Relaxed surfaces of TiGdTaCaO7 (Imma)

Miller indices refer to the conventional cell with roughly a = 7.3 Å, b = 7.2 Å, c = 10.3 Å. A slab's termination, or an adsorbate's site, needn't be the most stable one. Unless it was free, the lattice is the bulk crystal's, which may come from another functional.

A (301) slab (10 Ca, 10 Gd, 70 O, 10 Ta and 10 Ti atoms), relaxed in r2SCAN with the first 43 atoms held:
110
Lattice="7.255 0 0 3.6275 15.8914 0 0 0 27.683" pbc="T T F"
O 4.013 7.452 11.951
O 6.869 7.452 11.951
O 1.814 1.608 12.072
O 5.441 2.129 12.195
O 3.242 12.637 12.425
O 7.641 12.637 12.425
Gd 3.628 3.342 12.481
Gd 7.255 3.342 12.481
O 3.242 9.939 12.537
O 7.641 9.939 12.537
Ca 5.441 11.288 12.481
Ta 9.069 11.288 12.481
O 1.814 4.555 12.767
O 5.441 5.077 12.89
O 4.013 15.124 13.012
O 6.869 15.124 13.012
O 1.814 7.707 13.511
Ta 1.814 0.414 13.665
Ca 5.441 0.414 13.665
Ti 3.628 8.36 13.665
Ti 7.255 8.36 13.665
O 5.441 9.013 13.819
O 0.386 1.597 14.318
O 3.242 1.597 14.318
O 9.069 11.643 14.439
O 5.441 12.165 14.562
Ca 1.814 5.432 14.849
Ta 5.441 5.432 14.849
O 4.013 6.782 14.793
O 6.869 6.782 14.793
Gd 3.628 13.378 14.849
Gd 7.255 13.378 14.849
O 4.013 4.083 14.905
O 6.869 4.083 14.905
O 9.069 14.591 15.135
O 5.441 15.113 15.258
O 3.242 9.268 15.379
O 7.641 9.268 15.379
O 5.441 1.852 15.878
Ti 3.628 2.504 16.032
Ti 7.255 2.504 16.032
Ca 5.441 10.45 16.032
Ta 9.069 10.45 16.032
O 3.959 8.174 7.579
O 6.928 8.174 7.582
O 4.071 5.558 7.763
O 6.814 5.557 7.762
Ca 1.817 6.706 7.783
Ta 5.443 7.051 7.836
O 3.301 11.083 8.251
O 7.58 11.088 8.255
O 1.815 4.561 8.745
O 5.441 3.409 8.809
Ti 3.72 4.231 9.04
Ti 7.162 4.231 9.038
Ta 9.071 12 8.993
Ca 5.461 12.344 9.129
Gd 3.628 9.282 9.628
Gd 7.26 9.279 9.631
O 3.182 13.308 9.634
O 7.707 13.306 9.641
O 5.442 7.444 9.684
O 1.817 7.911 9.691
O 7.672 2.543 9.887
O 3.214 2.551 9.904
Ca 5.45 1.159 10.113
O 6.863 15.842 10.149
Ta 1.816 1.205 10.246
O 4.026 15.841 10.162
O 5.444 10.411 10.272
O 9.072 10.824 10.464
O 3.984 5.096 10.643
O 6.9 5.092 10.644
O 5.429 13.562 11.097
Ti 3.677 14.18 11.236
Ti 7.374 14.246 11.251
Ta 5.441 6.354 11.403
O 9.059 14.975 11.444
Ca 1.815 6.488 11.475
O 1.814 3.113 16.153
O 3.374 11.697 16.649
O 7.508 11.697 16.649
O 5.442 5.775 16.742
O 1.813 6.361 16.837
O 0.382 0.919 17.15
O 3.245 0.919 17.151
Gd 3.666 7.516 17.187
Gd 7.215 7.515 17.187
Ca 9.069 15.716 17.17
O 5.441 8.755 17.413
O 3.894 14.159 17.356
O 6.989 14.159 17.357
Ta 5.441 15.597 17.459
O 9.07 9.402 17.585
O 4.023 3.446 17.663
O 6.86 3.446 17.663
Ti 3.622 12.612 18.193
Ti 7.261 12.612 18.193
Ca 1.813 4.652 18.328
Ta 5.441 4.792 18.594
O 5.441 12.226 18.651
O 9.069 12.656 18.788
O 3.945 5.905 18.89
O 6.937 5.904 18.891
O 1.813 0 19.245
O 5.441 0.593 19.221
Gd 3.701 1.941 19.363
Gd 7.181 1.941 19.363
O 1.814 2.931 19.775
O 5.441 3.428 19.95

A (100) slab (6 Ca, 6 Gd, 42 O, 6 Ta and 6 Ti atoms), relaxed in r2SCAN with the first 26 atoms held:
66
Lattice="7.255 0 0 0 10.3112 0 0 0 27.0551" pbc="T T F"
Ta 1.814 2.578 11.703
Ca 5.441 2.578 11.703
Ca 1.814 7.733 11.703
Ta 5.441 7.733 11.703
O 0.386 1.277 12.068
O 3.242 1.277 12.068
O 4.013 9.034 12.068
O 6.869 9.034 12.068
Ti 0 0 13.528
Ti 3.628 0 13.528
O 5.441 0.671 13.528
O 1.814 3.373 13.528
O 5.441 3.909 13.528
Gd 0 5.156 13.528
Gd 3.628 5.156 13.528
O 1.814 6.402 13.528
O 5.441 6.938 13.528
O 1.814 9.641 13.528
O 0.386 1.277 14.988
O 3.242 1.277 14.988
O 4.013 9.034 14.988
O 6.869 9.034 14.988
Ta 1.814 2.578 15.352
Ca 5.441 2.578 15.352
Ca 1.814 7.733 15.352
Ta 5.441 7.733 15.352
O 3.947 8.933 7.733
O 6.938 8.938 7.742
Ca 1.816 7.523 8.196
Ta 5.442 7.917 8.157
O 4.067 6.381 8.494
O 6.818 6.381 8.491
O 1.814 5.493 9.617
O 1.814 1.66 9.927
O 5.442 4.455 9.883
Ti 3.722 5.248 9.926
Ti 7.163 5.249 9.924
O 5.439 8.531 9.933
O 1.815 8.936 9.88
Gd 0.063 0.089 9.96
Gd 3.565 0.091 9.964
O 5.442 1.122 9.965
O 3.962 6.458 11.338
O 6.921 6.459 11.336
O 0.367 3.899 11.362
O 3.261 3.898 11.361
O 0.367 3.899 15.693
O 3.261 3.898 15.694
O 3.962 6.458 15.717
O 6.921 6.459 15.719
Gd 0.063 0.089 17.096
Gd 3.565 0.091 17.091
O 5.442 1.122 17.09
O 1.814 1.66 17.129
Ti 3.722 5.248 17.13
Ti 7.163 5.249 17.131
O 5.439 8.531 17.123
O 5.442 4.455 17.172
O 1.815 8.936 17.176
O 1.814 5.493 17.439
O 4.067 6.381 18.561
O 6.818 6.381 18.564
Ca 1.816 7.523 18.859
Ta 5.442 7.917 18.898
O 3.947 8.933 19.323
O 6.938 8.938 19.313

A (301) slab (10 Ca, 10 Gd, 70 O, 10 Ta and 10 Ti atoms), relaxed in r2SCAN with the first 44 atoms held:
110
Lattice="7.255 0 0 3.6275 15.8914 0 0 0 27.0947" pbc="T T F"
O 5.441 3.527 11.374
Ti 3.628 4.18 11.528
Ti 7.255 4.18 11.528
Ca 5.441 12.126 11.528
Ta 9.069 12.126 11.528
O 1.814 4.833 11.682
O 3.242 13.308 12.181
O 7.641 13.308 12.181
O 5.441 7.463 12.302
O 9.069 7.985 12.425
Ta 1.814 1.252 12.711
Ca 5.441 1.252 12.711
O 3.242 2.602 12.655
O 7.641 2.602 12.655
Gd 3.628 9.198 12.711
Gd 7.255 9.198 12.711
O 4.013 15.794 12.767
O 6.869 15.794 12.767
O 5.441 10.411 12.997
O 9.069 10.933 13.121
O 4.013 5.088 13.242
O 6.869 5.088 13.242
O 5.441 13.563 13.741
Ca 1.814 6.27 13.895
Ta 5.441 6.27 13.895
Ti 3.628 14.216 13.895
Ti 7.255 14.216 13.895
O 9.069 14.869 14.049
O 4.013 7.452 14.548
O 6.869 7.452 14.548
O 1.814 1.608 14.67
O 5.441 2.129 14.793
O 3.242 12.637 15.023
O 7.641 12.637 15.023
Gd 3.628 3.342 15.079
Gd 7.255 3.342 15.079
O 3.242 9.939 15.135
O 7.641 9.939 15.135
Ca 5.441 11.288 15.079
Ta 9.069 11.288 15.079
O 1.814 4.555 15.365
O 5.441 5.077 15.488
O 4.013 15.124 15.609
O 6.869 15.124 15.609
O 5.441 3.879 7.671
O 3.307 14.05 7.819
O 7.575 14.05 7.819
O 3.188 11.434 7.961
O 7.693 11.434 7.961
Ca 5.442 12.611 7.961
Ta 9.068 12.955 8.032
O 1.814 5.984 8.135
Gd 3.769 5.119 8.316
Gd 7.114 5.119 8.316
O 5.441 6.744 8.41
O 0.346 0.982 8.523
O 3.282 0.981 8.524
O 5.44 10.387 8.94
O 9.068 9.304 8.982
Ca 5.441 2.156 9.12
Ta 1.814 1.899 9.228
Ti 3.532 10.09 9.198
Ti 7.355 10.088 9.198
O 3.183 3.357 9.696
O 7.699 3.357 9.696
O 9.069 13.301 9.892
O 5.441 13.704 9.906
Gd 3.63 15.067 10.009
Gd 7.252 15.067 10.01
Ca 1.814 7.13 10.301
Ta 5.441 7.212 10.275
O 3.966 8.491 10.288
O 6.915 8.491 10.289
O 5.441 0.311 10.529
O 4.018 5.809 10.468
O 6.864 5.809 10.468
O 1.814 0.768 10.716
O 3.291 10.997 10.799
O 7.593 10.997 10.799
Ca 5.441 0.258 16.14
O 1.813 7.678 16.104
Ta 1.814 0.226 16.41
Ti 3.613 8.38 16.366
Ti 7.279 8.377 16.365
O 5.441 9.024 16.47
O 3.322 1.522 16.979
O 7.561 1.522 16.979
O 9.069 11.729 17.005
O 5.441 12.099 17.127
Ca 1.814 5.727 17.303
O 3.821 4.083 17.392
O 7.062 4.083 17.392
O 3.985 6.773 17.372
O 6.898 6.773 17.372
Gd 3.629 13.355 17.492
Gd 7.254 13.355 17.492
Ta 5.441 5.561 17.622
O 9.069 14.528 17.638
O 3.177 9.371 17.93
O 7.707 9.37 17.93
O 5.441 14.964 17.882
Ti 3.631 2.63 18.393
Ti 7.252 2.63 18.393
Ca 5.443 10.305 18.416
Ta 9.069 10.71 18.587
O 5.441 2.22 18.833
O 1.814 2.734 19.021
O 3.303 11.714 19.187
O 7.58 11.713 19.187
O 5.441 5.201 19.349

A (101) slab (4 Ca, 4 Gd, 28 O, 4 Ta and 4 Ti atoms), relaxed in r2SCAN with the first 19 atoms held:
44
Lattice="7.255 0 0 3.6275 6.3162 0 0 0 27.2934" pbc="T T F"
Ti 3.628 2.1 11.717
Ti 7.255 2.1 11.717
Ta 5.441 5.258 11.717
Ca 9.069 5.258 11.717
O 1.814 2.648 12.105
O 0.386 0.214 12.171
O 3.242 0.214 12.171
O 4.013 2.3 13.647
O 6.869 2.3 13.647
O 5.441 4.854 13.666
O 9.069 5.291 13.975
Ca 1.814 3.151 14.695
Ta 5.441 3.151 14.695
Gd 3.628 6.309 14.695
Gd 7.255 6.309 14.695
O 1.814 1.01 15.416
O 5.441 1.447 15.725
O 4.013 4.002 15.744
O 6.869 4.002 15.744
O 2.956 0.048 7.633
O 1.838 2.894 7.797
O 5.407 3.23 8.094
Ta 1.976 1.23 8.685
Gd 7.19 4.282 8.708
Gd 3.624 4.084 8.941
Ca 5.449 1.195 9.013
O 9.097 5.333 9.387
O 7.575 1.732 9.654
O 3.348 1.882 9.755
O 5.301 5.732 9.765
O 6.868 3.977 11.143
O 3.985 3.963 11.241
O 5.433 1.569 11.313
O 7.423 6.2 16.858
O 10.493 6.034 17.089
O 9.004 3.673 17.431
Ti 3.782 4.191 17.568
Ca 1.668 1.228 17.703
Ta 5.401 0.961 17.811
Ti 7.424 4.621 17.766
O 3.986 2.341 18.018
O 5.447 4.751 18.134
O 6.782 2.06 18.371
O 8.431 5.843 18.962

A (011) slab (8 Ca, 8 Gd, 56 O, 8 Ta and 8 Ti atoms), relaxed in r2SCAN with the first 38 atoms held:
88
Lattice="7.2837 0 0 -0.0278 12.6318 0 0 0 27.294" pbc="T T F"
Ta 1.778 3.137 11.754
Ti 5.42 3.137 11.754
Gd 3.592 6.295 11.754
Ta 7.234 6.295 11.754
Ti 1.764 9.453 11.754
Ta 5.406 9.453 11.754
Ta 3.578 12.611 11.754
Gd 7.22 12.611 11.754
O 2.129 1.232 12.212
O 5.055 1.239 12.174
O 3.592 3.766 12.174
O 5.757 7.548 12.212
O 1.399 7.555 12.174
O 7.22 10.082 12.174
O 5.848 3.385 13.623
O 2.193 9.701 13.623
O 1.386 3.331 13.671
O 7.207 5.858 13.671
O 5.014 9.647 13.671
O 3.551 12.174 13.671
O 3.613 6.307 13.955
O 7.241 12.623 13.955
Gd 1.771 1.025 14.721
Ca 5.412 1.025 14.721
Ca 3.584 4.183 14.721
Ti 7.226 4.183 14.721
Ca 1.757 7.341 14.721
Gd 5.398 7.341 14.721
Ti 3.571 10.499 14.721
Ca 7.212 10.499 14.721
O 3.556 2.058 15.487
O 7.184 8.374 15.487
O 7.246 2.507 15.771
O 1.321 4.98 15.818
O 5.783 5.034 15.771
O 3.59 8.823 15.771
O 4.949 11.296 15.818
O 2.127 11.35 15.771
O 3.653 2.11 7.377
O 1.388 7.553 7.823
O 7.199 10.108 7.812
O 7.265 4.279 8.082
O 3.647 10.48 8.123
Ti 0.206 8.592 8.741
Gd 1.516 5.527 8.768
Gd 5.481 11.216 8.8
Ca 1.788 11.411 8.837
Ca 3.405 8.455 8.894
Ti 3.635 2.088 9.04
Ca 7.247 2.278 8.955
Ca 5.492 5.126 9.017
O 7.218 0.055 9.462
O 3.597 6.22 9.468
O 3.614 0.355 9.75
O 2.116 2.943 9.757
O 5.121 2.948 9.754
O 7.126 6.761 9.803
O 5.781 9.133 9.805
O 1.444 9.297 9.847
O 1.41 5.043 11.243
O 7.246 2.521 11.316
O 5.777 5.012 11.333
O 3.577 8.814 11.316
O 5.055 11.347 11.253
O 2.122 11.364 11.313
O 1.666 0.96 16.854
O 5.711 0.799 17.246
O 7.154 10.929 17.204
O 3.572 4.542 17.327
O 2.103 7.121 17.273
O 5.124 7.186 17.343
Ti 1.725 5.242 17.536
Ti 5.302 11.509 17.535
Gd 3.682 2.137 17.645
Ta 0.068 1.953 17.707
Gd 7.215 8.368 17.678
Ta 1.671 11.711 17.701
Ta 5.42 5.215 17.999
Ta 3.555 8.424 17.988
O 5.884 3.209 18.134
O 0.048 5.839 18.148
O 2.031 9.816 18.127
O 1.389 3.284 18.157
O 5.056 9.762 18.177
O 3.516 12.199 18.162
O 0.599 0.347 18.816
O 4.905 5.389 19.64
O 3.408 7.861 19.616
